Relaxed structures from a DFT study of these cases:
- MoO2Cl2 adsorbed on a full inhibitor layer of pyridine (bound by pyridine → C5H4N* + ½ H2; 4.7 per nm²) on bare Cu(111)
- the reaction [C5H4N]* + MoO2Cl2 → Cl* + [C5H4N]MoO2Cl* at a full inhibitor layer of pyridine (bound by pyridine → C5H4N* + ½ H2; 4.7 per nm²) on bare Cu(111)
- the reaction MoO2Cl2 → MoO2Cl* + Cl* at a full inhibitor layer of pyridine (bound by pyridine → C5H4N* + ½ H2; 4.7 per nm²) on bare Cu(111)
- MoO2Cl2 adsorbed on a full inhibitor layer of pyridine (bound by pyridine → C5H4N* + ½ H2; 4.7 per nm²), less one molecule per cell, on bare Cu(111)
- the reaction MoO2Cl2 → MoO2Cl* + Cl* at a full inhibitor layer of pyridine (bound by pyridine → C5H4N* + ½ H2; 4.7 per nm²), less one molecule per cell, on bare Cu(111)

They can include metastable forms and reference structures, such as a clean host or a free molecule. Learned potentials proposed many of the starting structures, and made any amorphous part.

A slab (C35Cl2Cu108H28MoN7O2), relaxed in r2SCAN+rVV10 with the first 54 atoms held:
183
Lattice="13.0813 0 0 -6.5407 11.3288 0 0 0 30" pbc="T T F"
Cu 2.907 0 6
Cu 7.267 0 6
Cu 11.628 0 6
Cu 0.727 1.259 6
Cu 5.087 1.259 6
Cu 9.448 1.259 6
Cu -1.454 2.518 6
Cu 2.907 2.518 6
Cu 7.267 2.518 6
Cu 0.727 3.776 6
Cu 5.087 3.776 6
Cu 9.448 3.776 6
Cu -1.454 5.035 6
Cu 2.907 5.035 6
Cu 7.267 5.035 6
Cu -3.634 6.294 6
Cu 0.727 6.294 6
Cu 5.087 6.294 6
Cu -1.454 7.553 6
Cu 2.907 7.553 6
Cu 7.267 7.553 6
Cu -3.634 8.811 6
Cu 0.727 8.811 6
Cu 5.087 8.811 6
Cu -5.814 10.07 6
Cu -1.453 10.07 6
Cu 2.907 10.07 6
Cu 1.454 0 8.056
Cu 5.814 0 8.056
Cu 10.174 0 8.056
Cu -0.727 1.259 8.056
Cu 3.634 1.259 8.056
Cu 7.994 1.259 8.056
Cu 1.454 2.518 8.056
Cu 5.814 2.518 8.056
Cu 10.174 2.518 8.056
Cu -0.727 3.776 8.056
Cu 3.634 3.776 8.056
Cu 7.994 3.776 8.056
Cu -2.907 5.035 8.056
Cu 1.454 5.035 8.056
Cu 5.814 5.035 8.056
Cu -0.727 6.294 8.056
Cu 3.634 6.294 8.056
Cu 7.994 6.294 8.056
Cu -2.907 7.553 8.056
Cu 1.454 7.553 8.056
Cu 5.814 7.553 8.056
Cu -5.087 8.811 8.056
Cu -0.727 8.811 8.056
Cu 3.634 8.811 8.056
Cu -2.907 10.07 8.056
Cu 1.454 10.07 8.056
Cu 5.814 10.07 8.056
Cu 2.177 1.248 10.049
Cu 0.003 0.018 10.098
Cu 8.708 0.007 10.136
Cu 6.547 1.236 10.055
Cu 10.901 1.241 10.134
Cu 4.369 2.488 10.147
Cu 8.742 2.499 10.104
Cu 2.188 3.763 10.136
Cu 6.526 3.775 10.133
Cu 10.899 3.772 10.053
Cu 0.004 5.01 10.103
Cu 4.361 4.999 10.093
Cu 8.713 5.011 10.137
Cu -2.216 6.303 10.098
Cu 2.16 6.276 10.076
Cu 8.697 7.528 10.051
Cu -0.014 7.558 10.096
Cu 4.376 7.553 10.1
Cu -2.178 8.79 10.121
Cu 2.156 8.805 10.083
Cu 6.529 8.792 10.144
Cu -4.399 10.052 10.079
Cu 4.382 10.059 10.106
Cu -2.164 11.309 10.091
Cu -0.001 2.512 10.156
Cu 6.519 6.265 10.153
Cu -0.014 10.046 10.16
Cu 7.299 2.476 12.045
Cu 2.887 7.561 12.048
Cu -3.642 11.273 12.035
Cu 2.939 2.403 12.133
Cu -1.451 2.591 12.149
Cu -1.482 5.072 12.053
Cu 2.889 5.1 12.132
Cu 0.691 6.313 12.107
Cu -3.703 8.804 12.059
Cu 2.929 10.042 12.074
Cu 11.692 0.039 12.156
Cu 9.412 1.142 12.212
Cu 5.161 1.208 12.162
Cu 0.8 1.278 12.192
Cu 5.091 3.659 12.227
Cu 9.516 3.775 12.168
Cu 0.706 3.884 12.226
Cu 7.263 4.905 12.217
Cu 5.028 6.256 12.166
Cu 9.41 6.341 12.16
Cu -1.491 7.498 12.2
Cu 7.27 7.541 12.163
Cu 5.066 8.726 12.224
Cu 0.803 8.831 12.208
Cu -1.566 9.96 12.197
Cu -5.817 10.112 12.162
Cu 0.697 11.321 12.205
C 1.827 2.106 13.817
C 10.441 2.916 13.812
C 4.042 5.486 13.797
C 8.046 6.833 13.849
C 6.043 0.347 13.851
C 5.687 10.689 13.913
C -0.688 7.464 13.972
N 9.778 1.744 14.06
N 1.22 3.31 14.065
N 4.611 4.27 14.074
N 7.719 5.519 14.066
N 0.443 8.221 14.075
N 5.495 9.346 14.075
N -1.345 10.624 14.062
H 2.778 0.41 14.729
H -1.57 4.528 14.717
H 3.126 7.22 14.657
H 7.216 1.848 14.821
H -4.431 8.66 14.794
H -0.48 1.204 14.945
C 2.297 1.364 14.914
C 10.951 3.624 14.908
C 3.585 6.263 14.874
C 6.546 1.012 14.978
C 8.417 7.612 14.957
C 12.469 0.135 15.054
H -2.174 6.397 15.091
C -1.24 6.941 15.151
C 9.626 1.275 15.297
C 1.079 3.776 15.307
C 4.736 3.842 15.331
C 7.796 4.976 15.282
H 5.464 7.698 15.307
C 1.032 8.444 15.256
C 5.578 8.773 15.279
H 1.909 9.085 15.25
H -2.399 9.416 15.346
C -1.716 10.256 15.287
H 9.136 0.316 15.403
H 7.563 3.919 15.354
H 0.625 4.757 15.405
H 5.156 2.854 15.459
C 2.125 1.827 16.209
C 10.756 3.17 16.206
C 3.751 5.844 16.186
C 8.45 7.065 16.232
C 6.213 0.603 16.262
C 5.966 10.883 16.314
C 10.077 1.976 16.41
C 1.501 3.052 16.414
C 4.343 4.609 16.417
C 8.149 5.718 16.4
C -0.623 7.145 16.376
C 0.544 7.898 16.432
C 5.801 9.509 16.432
C -1.221 10.879 16.424
H -1.936 3.732 17.049
H 3.436 6.477 17.01
H 6.649 1.091 17.127
H 2.48 1.242 17.051
H -4.369 7.68 17.087
H 12.657 0.166 17.197
H -1.051 6.738 17.288
H 9.926 1.559 17.398
H 1.364 3.46 17.408
H 4.485 4.23 17.422
H 8.181 5.245 17.374
H 1.057 8.075 17.367
H 5.838 9.009 17.392
H -1.508 10.527 17.407
O 2.299 10.565 17.394
O 3.418 8.219 18.552
Mo 2.891 9.819 18.809
Cl 4.532 11.119 19.762
Cl 1.215 9.842 20.369

A slab (C35Cl2Cu108H28MoN7O2), relaxed in r2SCAN+rVV10 with the first 54 atoms held:
183
Lattice="13.0813 0 0 -6.5407 11.3288 0 0 0 30" pbc="T T F"
Cu 2.907 0 6
Cu 7.267 0 6
Cu 11.628 0 6
Cu 0.727 1.259 6
Cu 5.087 1.259 6
Cu 9.448 1.259 6
Cu -1.454 2.518 6
Cu 2.907 2.518 6
Cu 7.267 2.518 6
Cu 0.727 3.776 6
Cu 5.087 3.776 6
Cu 9.448 3.776 6
Cu -1.454 5.035 6
Cu 2.907 5.035 6
Cu 7.267 5.035 6
Cu -3.634 6.294 6
Cu 0.727 6.294 6
Cu 5.087 6.294 6
Cu -1.454 7.553 6
Cu 2.907 7.553 6
Cu 7.267 7.553 6
Cu -3.634 8.811 6
Cu 0.727 8.811 6
Cu 5.087 8.811 6
Cu -5.814 10.07 6
Cu -1.453 10.07 6
Cu 2.907 10.07 6
Cu 1.454 0 8.056
Cu 5.814 0 8.056
Cu 10.174 0 8.056
Cu -0.727 1.259 8.056
Cu 3.634 1.259 8.056
Cu 7.994 1.259 8.056
Cu 1.454 2.518 8.056
Cu 5.814 2.518 8.056
Cu 10.174 2.518 8.056
Cu -0.727 3.776 8.056
Cu 3.634 3.776 8.056
Cu 7.994 3.776 8.056
Cu -2.907 5.035 8.056
Cu 1.454 5.035 8.056
Cu 5.814 5.035 8.056
Cu -0.727 6.294 8.056
Cu 3.634 6.294 8.056
Cu 7.994 6.294 8.056
Cu -2.907 7.553 8.056
Cu 1.454 7.553 8.056
Cu 5.814 7.553 8.056
Cu -5.087 8.811 8.056
Cu -0.727 8.811 8.056
Cu 3.634 8.811 8.056
Cu -2.907 10.07 8.056
Cu 1.454 10.07 8.056
Cu 5.814 10.07 8.056
Cu 2.178 1.251 10.05
Cu 0.005 0.02 10.1
Cu 8.709 0.008 10.137
Cu 6.547 1.239 10.055
Cu 10.902 1.243 10.136
Cu 8.743 2.501 10.105
Cu 2.189 3.765 10.138
Cu 6.527 3.778 10.137
Cu 10.9 3.774 10.054
Cu 0.005 5.011 10.107
Cu 4.362 5.002 10.093
Cu 8.713 5.012 10.14
Cu -2.216 6.302 10.095
Cu 2.162 6.279 10.079
Cu 8.701 7.533 10.05
Cu -0.013 7.558 10.094
Cu 4.377 7.556 10.1
Cu -2.177 8.795 10.123
Cu 2.157 8.807 10.084
Cu 6.534 8.796 10.146
Cu -4.4 10.058 10.083
Cu 4.383 10.061 10.108
Cu -2.163 11.311 10.096
Cu 0.001 2.515 10.158
Cu 4.37 2.491 10.15
Cu 6.522 6.269 10.155
Cu -0.013 10.047 10.163
Cu 7.3 2.479 12.048
Cu -3.64 11.28 12.041
Cu 2.939 2.407 12.135
Cu -1.48 5.074 12.058
Cu 2.894 5.1 12.135
Cu 0.693 6.313 12.111
Cu 2.89 7.563 12.05
Cu -3.703 8.814 12.06
Cu 2.93 10.043 12.079
Cu 11.69 0.042 12.16
Cu 9.413 1.145 12.211
Cu 5.163 1.212 12.165
Cu 0.799 1.282 12.194
Cu -1.447 2.595 12.151
Cu 5.089 3.664 12.234
Cu 9.515 3.778 12.17
Cu 0.712 3.883 12.233
Cu 7.26 4.909 12.223
Cu 5.034 6.259 12.162
Cu 9.407 6.345 12.16
Cu -1.499 7.5 12.186
Cu 7.277 7.544 12.166
Cu 5.071 8.727 12.221
Cu 0.802 8.83 12.208
Cu -1.56 9.964 12.209
Cu -5.819 10.121 12.178
Cu 0.7 11.323 12.204
C 1.845 2.112 13.825
C 10.448 2.915 13.813
C 4.07 5.51 13.8
C 8.089 6.82 13.844
C 6.036 0.371 13.852
C 5.717 10.681 13.906
C -0.702 7.441 13.957
N 9.784 1.743 14.057
N 1.231 3.312 14.076
N 4.604 4.279 14.082
N 7.717 5.519 14.075
N 0.437 8.186 14.062
N 5.541 9.335 14.064
N -1.327 10.63 14.076
H 2.794 0.412 14.733
H -1.562 4.523 14.724
H 3.186 7.267 14.65
H 7.209 1.886 14.803
H -4.34 8.639 14.772
H -0.481 1.198 14.948
C 2.307 1.362 14.92
C 10.956 3.62 14.912
C 3.614 6.296 14.871
C 8.471 7.602 14.946
C 6.556 1.039 14.972
C 12.486 0.126 15.052
H -2.193 6.381 15.074
C -1.255 6.916 15.135
C 1.028 8.4 15.244
H 1.908 9.034 15.243
C 9.632 1.269 15.292
C 1.076 3.767 15.32
C 4.694 3.844 15.34
C 7.757 4.994 15.299
H 5.545 7.681 15.289
C 5.641 8.758 15.265
C -1.659 10.249 15.308
H 9.148 0.306 15.391
H 7.487 3.947 15.385
H 0.617 4.745 15.423
H -2.323 9.395 15.382
H 5.086 2.845 15.473
C 2.119 1.814 16.218
C 10.759 3.162 16.208
C 3.747 5.869 16.184
C 8.47 7.073 16.229
C 6.262 0.614 16.261
C 5.988 10.87 16.309
C 10.085 1.965 16.408
C 1.49 3.036 16.425
C 4.302 4.618 16.423
C 8.123 5.739 16.412
C -0.638 7.113 16.361
C 0.534 7.86 16.42
C 5.856 9.492 16.42
C -1.148 10.873 16.438
H 3.427 6.502 17.005
H 6.705 1.106 17.121
H 2.466 1.222 17.059
H -1.932 3.721 17.053
H -4.338 7.691 17.078
O 2.676 10.158 17.136
H 12.662 0.153 17.195
H -1.073 6.705 17.269
H 9.95 1.547 17.398
H 1.34 3.435 17.421
H 4.414 4.232 17.429
H 8.127 5.281 17.393
H 1.037 8.054 17.358
H 5.9 8.987 17.378
H -1.396 10.508 17.426
Mo 2.87 10.112 18.829
O 10.377 0.052 19.418
Cl 3.673 8.044 19.457
Cl 0.781 10.118 19.792

A slab (C35Cl2Cu108H28MoN7O2, net moment 0.8 μB), relaxed in r2SCAN+rVV10 with the first 54 atoms held:
183
Lattice="13.0813 0 0 -6.5407 11.3288 0 0 0 30" pbc="T T F"
Cu 2.907 0 6
Cu 7.267 0 6
Cu 11.628 0 6
Cu 0.727 1.259 6
Cu 5.087 1.259 6
Cu 9.448 1.259 6
Cu -1.454 2.518 6
Cu 2.907 2.518 6
Cu 7.267 2.518 6
Cu 0.727 3.776 6
Cu 5.087 3.776 6
Cu 9.448 3.776 6
Cu -1.454 5.035 6
Cu 2.907 5.035 6
Cu 7.267 5.035 6
Cu -3.634 6.294 6
Cu 0.727 6.294 6
Cu 5.087 6.294 6
Cu -1.454 7.553 6
Cu 2.907 7.553 6
Cu 7.267 7.553 6
Cu -3.634 8.811 6
Cu 0.727 8.811 6
Cu 5.087 8.811 6
Cu -5.814 10.07 6
Cu -1.453 10.07 6
Cu 2.907 10.07 6
Cu 1.454 0 8.056
Cu 5.814 0 8.056
Cu 10.174 0 8.056
Cu -0.727 1.259 8.056
Cu 3.634 1.259 8.056
Cu 7.994 1.259 8.056
Cu 1.454 2.518 8.056
Cu 5.814 2.518 8.056
Cu 10.174 2.518 8.056
Cu -0.727 3.776 8.056
Cu 3.634 3.776 8.056
Cu 7.994 3.776 8.056
Cu -2.907 5.035 8.056
Cu 1.454 5.035 8.056
Cu 5.814 5.035 8.056
Cu -0.727 6.294 8.056
Cu 3.634 6.294 8.056
Cu 7.994 6.294 8.056
Cu -2.907 7.553 8.056
Cu 1.454 7.553 8.056
Cu 5.814 7.553 8.056
Cu -5.087 8.811 8.056
Cu -0.727 8.811 8.056
Cu 3.634 8.811 8.056
Cu -2.907 10.07 8.056
Cu 1.454 10.07 8.056
Cu 5.814 10.07 8.056
Cu 2.177 1.248 10.049
Cu 0.004 0.019 10.098
Cu 8.708 0.006 10.136
Cu 6.547 1.236 10.055
Cu 10.901 1.242 10.133
Cu 4.37 2.488 10.146
Cu 8.742 2.499 10.104
Cu 2.188 3.763 10.136
Cu 6.527 3.775 10.133
Cu 10.899 3.772 10.053
Cu 0.004 5.01 10.104
Cu 4.361 4.999 10.093
Cu 8.713 5.011 10.136
Cu -2.216 6.302 10.096
Cu 2.16 6.276 10.077
Cu 8.697 7.529 10.051
Cu -0.014 7.558 10.095
Cu 4.376 7.553 10.1
Cu -2.179 8.791 10.121
Cu 2.155 8.805 10.084
Cu 6.53 8.793 10.144
Cu -4.4 10.053 10.08
Cu 4.381 10.059 10.105
Cu -2.164 11.309 10.092
Cu -0.001 2.513 10.155
Cu 6.519 6.266 10.153
Cu -0.014 10.045 10.161
Cu 7.299 2.475 12.046
Cu 2.887 7.561 12.049
Cu -3.642 11.274 12.036
Cu 2.941 2.403 12.132
Cu -1.449 2.591 12.147
Cu -1.482 5.072 12.053
Cu 2.89 5.1 12.132
Cu 0.691 6.312 12.107
Cu -3.705 8.805 12.059
Cu 2.928 10.042 12.075
Cu 11.69 0.039 12.153
Cu 9.412 1.142 12.211
Cu 5.162 1.208 12.162
Cu 0.8 1.28 12.191
Cu 5.092 3.659 12.226
Cu 9.516 3.775 12.169
Cu 0.708 3.884 12.226
Cu 7.264 4.905 12.216
Cu 5.029 6.257 12.166
Cu 9.409 6.341 12.157
Cu -1.494 7.498 12.193
Cu 7.27 7.541 12.165
Cu 5.066 8.725 12.222
Cu 0.802 8.829 12.211
Cu -1.567 9.96 12.198
Cu -5.819 10.116 12.165
Cu 0.697 11.32 12.206
C 1.832 2.108 13.817
C 10.452 2.912 13.81
C 4.047 5.486 13.798
C 8.054 6.828 13.848
C 6.04 0.349 13.851
C 5.704 10.684 13.902
C -0.693 7.454 13.965
N 9.786 1.742 14.056
N 1.227 3.313 14.065
N 4.612 4.268 14.072
N 7.726 5.514 14.063
N 0.439 8.209 14.075
N 5.508 9.342 14.068
N -1.346 10.625 14.06
H 2.777 0.409 14.728
H -1.558 4.521 14.718
H 3.14 7.224 14.66
H 7.222 1.844 14.819
H -4.425 8.655 14.797
H -0.47 1.203 14.929
C 2.298 1.364 14.913
C 10.96 3.618 14.907
C 3.595 6.264 14.874
C 12.481 0.134 15.041
C 6.552 1.008 14.977
C 8.422 7.606 14.957
H -2.185 6.385 15.071
C -1.251 6.926 15.138
C 9.63 1.271 15.292
C 1.086 3.779 15.307
C 4.735 3.838 15.329
H 7.564 3.914 15.35
C 7.798 4.971 15.279
H 5.47 7.699 15.306
C 1.021 8.429 15.261
C 5.587 8.773 15.274
H 1.895 9.074 15.267
H -2.392 9.411 15.347
C -1.709 10.251 15.287
H 9.138 0.313 15.401
H 0.634 4.761 15.406
H 5.152 2.848 15.456
C 2.126 1.827 16.209
C 10.76 3.164 16.205
C 3.761 5.846 16.187
C 8.451 7.058 16.232
C 6.229 0.591 16.261
C 5.974 10.886 16.302
C 10.08 1.97 16.406
C 1.505 3.053 16.413
C 4.348 4.607 16.416
C 8.149 5.712 16.399
C -0.64 7.124 16.367
C 0.525 7.879 16.432
C 5.81 9.513 16.424
C -1.205 10.868 16.423
H -1.934 3.726 17.049
H 3.455 6.482 17.013
H 6.674 1.071 17.126
H 2.476 1.24 17.051
H -4.371 7.672 17.088
H 12.659 0.17 17.186
H -1.074 6.71 17.273
O 2.309 10.521 17.323
H 9.927 1.551 17.392
H 1.367 3.46 17.407
H 4.49 4.227 17.421
H 8.178 5.239 17.372
H 1.029 8.061 17.372
H 5.842 9.016 17.386
H -1.482 10.511 17.407
O 3.469 8.172 18.53
Mo 2.926 9.781 18.74
Cl 4.539 11.138 19.697
Cl 1.289 9.86 20.355

A slab (C35Cl2Cu108H28MoN7O2), relaxed in r2SCAN+rVV10 with the first 54 atoms held:
183
Lattice="13.0813 0 0 -6.5407 11.3288 0 0 0 30" pbc="T T F"
Cu 2.907 0 6
Cu 7.267 0 6
Cu 11.628 0 6
Cu 0.727 1.259 6
Cu 5.087 1.259 6
Cu 9.448 1.259 6
Cu -1.454 2.518 6
Cu 2.907 2.518 6
Cu 7.267 2.518 6
Cu 0.727 3.776 6
Cu 5.087 3.776 6
Cu 9.448 3.776 6
Cu -1.454 5.035 6
Cu 2.907 5.035 6
Cu 7.267 5.035 6
Cu -3.634 6.294 6
Cu 0.727 6.294 6
Cu 5.087 6.294 6
Cu -1.454 7.553 6
Cu 2.907 7.553 6
Cu 7.267 7.553 6
Cu -3.634 8.811 6
Cu 0.727 8.811 6
Cu 5.087 8.811 6
Cu -5.814 10.07 6
Cu -1.453 10.07 6
Cu 2.907 10.07 6
Cu 1.454 0 8.056
Cu 5.814 0 8.056
Cu 10.174 0 8.056
Cu -0.727 1.259 8.056
Cu 3.634 1.259 8.056
Cu 7.994 1.259 8.056
Cu 1.454 2.518 8.056
Cu 5.814 2.518 8.056
Cu 10.174 2.518 8.056
Cu -0.727 3.776 8.056
Cu 3.634 3.776 8.056
Cu 7.994 3.776 8.056
Cu -2.907 5.035 8.056
Cu 1.454 5.035 8.056
Cu 5.814 5.035 8.056
Cu -0.727 6.294 8.056
Cu 3.634 6.294 8.056
Cu 7.994 6.294 8.056
Cu -2.907 7.553 8.056
Cu 1.454 7.553 8.056
Cu 5.814 7.553 8.056
Cu -5.087 8.811 8.056
Cu -0.727 8.811 8.056
Cu 3.634 8.811 8.056
Cu -2.907 10.07 8.056
Cu 1.454 10.07 8.056
Cu 5.814 10.07 8.056
Cu 4.372 7.518 10.041
Cu 8.714 7.526 10.041
Cu 4.33 0.016 10.133
Cu 10.917 1.263 10.091
Cu 8.703 2.508 10.109
Cu 2.177 3.747 10.131
Cu -2.174 3.769 10.085
Cu -0.014 5.044 10.127
Cu 4.371 4.982 10.109
Cu 8.706 5.014 10.118
Cu 6.531 6.245 10.13
Cu -2.194 6.312 10.098
Cu 2.172 6.256 10.084
Cu -0.013 7.531 10.08
Cu -2.195 8.809 10.055
Cu 2.179 8.812 10.095
Cu 6.56 8.778 10.077
Cu -4.384 10.096 10.106
Cu -0.024 10.051 10.073
Cu 4.363 10.086 10.09
Cu -6.534 11.326 10.102
Cu 2.167 11.308 10.067
Cu 2.168 1.262 10.2
Cu 6.509 1.257 10.157
Cu 0.002 2.522 10.17
Cu 4.346 2.503 10.241
Cu 6.527 3.741 10.219
Cu 2.942 7.549 12.03
Cu -3.656 8.802 12.009
Cu 5.098 8.767 12.018
Cu 11.644 0.015 12.137
Cu 9.463 1.177 12.061
Cu 9.461 3.753 12.103
Cu 2.946 5.047 12.111
Cu -1.504 5.148 12.129
Cu 5.057 6.327 12.135
Cu -3.64 6.35 12.139
Cu 7.297 7.49 12.135
Cu -1.508 7.637 12.148
Cu 0.751 8.804 12.096
Cu 7.23 9.941 12.123
Cu -1.475 10.053 12.087
Cu 0.724 11.236 12.065
Cu 11.581 2.491 12.175
Cu 0.654 3.878 12.159
Cu 7.288 4.913 12.243
Cu 0.786 6.335 12.153
Cu 2.979 10.025 12.164
Cu -3.718 11.245 12.235
Cu 5.07 1.197 12.314
Cu 0.676 1.254 12.274
Cu 7.326 2.424 12.281
Cu 2.849 2.514 12.31
Cu 5.104 3.705 12.322
C 8.26 6.791 13.781
N 10.887 3.212 13.926
C -2.111 4.574 13.88
N 0.577 7.399 13.871
C -0.657 7.997 13.858
C 0.091 0.392 13.952
N 1.22 3.977 14.046
C 4.744 5.836 13.975
N 6.617 10.355 13.95
O 0.654 10.778 13.99
C 4.606 0.547 14.12
C 2.214 3.048 14.095
N 7.829 5.532 14.1
N 5.01 4.518 14.182
N -3.146 11.258 14.155
O 7.755 2.267 14.281
Mo 8.404 0.633 14.399
Cl 3.523 10.086 14.474
H -4.066 8.626 14.556
C 8.633 7.65 14.819
H 2.316 6.938 14.868
H 4.326 7.713 14.929
H 6.313 8.571 14.926
H 10.595 1.487 15.019
H -0.019 5.302 14.992
C 1.361 7.435 14.963
C -1.087 8.618 15.038
C 10.62 2.576 15.076
C -2.246 5.278 15.082
H -2.175 6.356 15.062
C 4.549 6.665 15.089
H -2.051 9.103 15.051
C 6.366 9.642 15.056
C -0.055 1.026 15.194
H -0.019 2.102 15.24
C 0.729 4.548 15.15
H -4.662 10.405 15.251
C -3.691 10.856 15.312
C 5.261 0.711 15.358
H 6.201 1.228 15.392
C 2.632 2.659 15.371
C 5.115 4.037 15.422
C 7.784 5.128 15.365
H 3.416 1.94 15.466
H 5.376 2.993 15.501
H 7.553 4.084 15.522
C 8.472 7.279 16.146
C 0.961 8.034 16.137
C -0.297 8.627 16.174
C 10.527 3.23 16.286
C -2.411 4.612 16.284
C 6.202 10.242 16.291
C 12.831 0.298 16.358
C 1.131 4.191 16.422
C 8.038 5.993 16.425
C 4.622 6.158 16.378
C 2.095 3.201 16.526
C -3.062 10.987 16.536
C 4.727 0.263 16.553
C 4.92 4.815 16.551
Cl 8.587 0.471 16.789
H -4.372 7.977 16.943
H 1.627 8.052 16.99
H -0.644 9.119 17.076
H 10.337 2.66 17.186
H -2.446 5.168 17.215
H 4.463 6.807 17.234
H 5.997 9.635 17.164
H -0.357 0.814 17.307
H 0.695 4.678 17.285
H 7.928 5.636 17.441
H -3.557 10.64 17.435
H 5.281 0.407 17.475
H 2.448 2.863 17.495
H 5.01 4.368 17.533

A slab (C35Cl2Cu108H28MoN7O2), relaxed in r2SCAN+rVV10 with the first 54 atoms held:
183
Lattice="13.0813 0 0 -6.5407 11.3288 0 0 0 30" pbc="T T F"
Cu 2.907 0 6
Cu 7.267 0 6
Cu 11.628 0 6
Cu 0.727 1.259 6
Cu 5.087 1.259 6
Cu 9.448 1.259 6
Cu -1.454 2.518 6
Cu 2.907 2.518 6
Cu 7.267 2.518 6
Cu 0.727 3.776 6
Cu 5.087 3.776 6
Cu 9.448 3.776 6
Cu -1.454 5.035 6
Cu 2.907 5.035 6
Cu 7.267 5.035 6
Cu -3.634 6.294 6
Cu 0.727 6.294 6
Cu 5.087 6.294 6
Cu -1.454 7.553 6
Cu 2.907 7.553 6
Cu 7.267 7.553 6
Cu -3.634 8.811 6
Cu 0.727 8.811 6
Cu 5.087 8.811 6
Cu -5.814 10.07 6
Cu -1.453 10.07 6
Cu 2.907 10.07 6
Cu 1.454 0 8.056
Cu 5.814 0 8.056
Cu 10.174 0 8.056
Cu -0.727 1.259 8.056
Cu 3.634 1.259 8.056
Cu 7.994 1.259 8.056
Cu 1.454 2.518 8.056
Cu 5.814 2.518 8.056
Cu 10.174 2.518 8.056
Cu -0.727 3.776 8.056
Cu 3.634 3.776 8.056
Cu 7.994 3.776 8.056
Cu -2.907 5.035 8.056
Cu 1.454 5.035 8.056
Cu 5.814 5.035 8.056
Cu -0.727 6.294 8.056
Cu 3.634 6.294 8.056
Cu 7.994 6.294 8.056
Cu -2.907 7.553 8.056
Cu 1.454 7.553 8.056
Cu 5.814 7.553 8.056
Cu -5.087 8.811 8.056
Cu -0.727 8.811 8.056
Cu 3.634 8.811 8.056
Cu -2.907 10.07 8.056
Cu 1.454 10.07 8.056
Cu 5.814 10.07 8.056
Cu 8.709 0.032 10.134
Cu 2.2 1.245 10.093
Cu 10.904 1.249 10.141
Cu 6.543 1.27 10.082
Cu 0.007 2.489 10.1
Cu 8.737 2.508 10.091
Cu 2.179 3.752 10.145
Cu 6.52 3.76 10.092
Cu 10.895 3.763 10.108
Cu -0.006 5.016 10.097
Cu 4.347 4.997 10.086
Cu 8.733 5.05 10.085
Cu -2.181 6.281 10.138
Cu 2.137 6.261 10.087
Cu 6.497 6.28 10.089
Cu 4.348 7.549 10.09
Cu 8.685 7.53 10.104
Cu -0.008 7.564 10.101
Cu 2.161 8.822 10.056
Cu 6.513 8.804 10.121
Cu -4.36 10.013 10.129
Cu -0.025 10.08 10.121
Cu 4.37 10.069 10.079
Cu -6.526 11.321 10.067
Cu -2.187 11.307 10.135
Cu 4.357 2.498 10.179
Cu -2.185 8.782 10.174
Cu 7.251 5.061 12.041
Cu 2.844 7.548 12.024
Cu 2.906 10.105 12.048
Cu 11.709 0.009 12.138
Cu 0.774 1.209 12.104
Cu -1.431 2.49 12.132
Cu 7.34 2.583 12.11
Cu 0.755 3.759 12.137
Cu 9.415 3.858 12.132
Cu -1.475 4.996 12.147
Cu 4.962 6.262 12.138
Cu 7.082 7.517 12.114
Cu 0.798 8.922 12.1
Cu 7.222 10.041 12.137
Cu -3.68 11.217 12.139
Cu 7.275 0.084 12.182
Cu 9.503 1.223 12.236
Cu 5.177 1.252 12.17
Cu 2.947 2.517 12.214
Cu 5.173 3.738 12.225
Cu 2.866 5.06 12.153
Cu -3.603 6.317 12.215
Cu 0.677 6.264 12.168
Cu 4.947 8.751 12.184
Cu -1.531 9.952 12.203
Cu -1.364 7.468 12.257
Cu -3.665 8.683 12.255
C 6.083 0.355 13.827
C 2.402 0.514 13.917
C 9.045 3.257 13.932
C 3.787 5.258 13.875
C 0.086 7.187 13.894
C -4.115 7.446 13.897
N 7.599 7.373 13.987
N 0.785 8.363 13.971
N 4.782 9.464 14.042
C 5.404 10.674 13.953
N 2.564 1.86 14.059
N 9.466 1.918 14.086
Cl -0.537 3.405 14.06
N 4.832 4.402 14.091
N -1.205 10.565 14.059
H 7.079 1.997 14.754
H 2.345 6.515 14.832
C 6.484 1.114 14.933
H 8.155 4.929 14.868
C 8.574 3.941 15.017
C 3.194 5.868 14.992
H -4.541 10.008 14.955
H -0.326 0.971 15.106
H -0.782 5.625 15.101
C -0.207 6.538 15.101
H 5.896 7.09 15.094
C 6.968 7.217 15.149
H -2.323 7.328 15.063
C -3.4 7.362 15.097
C 1.2 8.877 15.126
H 1.721 9.828 15.066
C -4.383 11.075 15.061
C 5.744 11.327 15.142
H 3.867 8.023 15.179
C 4.407 8.957 15.218
H 9.767 0.33 15.322
C 9.53 1.387 15.281
C 2.461 2.446 15.257
H 2.518 3.524 15.27
C 5.294 4.181 15.325
C -1.542 10.201 15.291
H 6.137 3.515 15.405
H -2.138 9.304 15.382
C 6.131 0.747 16.224
C 2.126 0.339 16.314
C 3.652 5.62 16.278
C 0.222 7.061 16.317
C -4.049 7.291 16.325
C 0.95 8.245 16.336
C 2.267 1.715 16.417
C 8.576 3.402 16.368
C 7.649 7.211 16.358
C 4.722 9.571 16.418
C 5.436 10.759 16.373
C -1.164 10.928 16.411
C 9.236 2.076 16.482
C 4.736 4.769 16.45
O -2.126 5.19 16.838
H 7.714 3.636 16.998
H 6.443 1.35 17.07
H 3.163 6.082 17.131
H -0.032 6.537 17.231
H -3.466 7.24 17.237
H -4.582 11.063 17.2
H 9.039 1.443 17.344
H 7.103 7.113 17.288
H 1.296 8.691 17.26
H 5.706 11.28 17.283
H 2.194 2.225 17.368
H 5.14 4.546 17.43
H 4.421 9.119 17.356
H -1.467 10.596 17.395
Mo 10.33 3.751 17.533
Cl -0.836 2.412 17.837
O 9.607 3.914 19.066
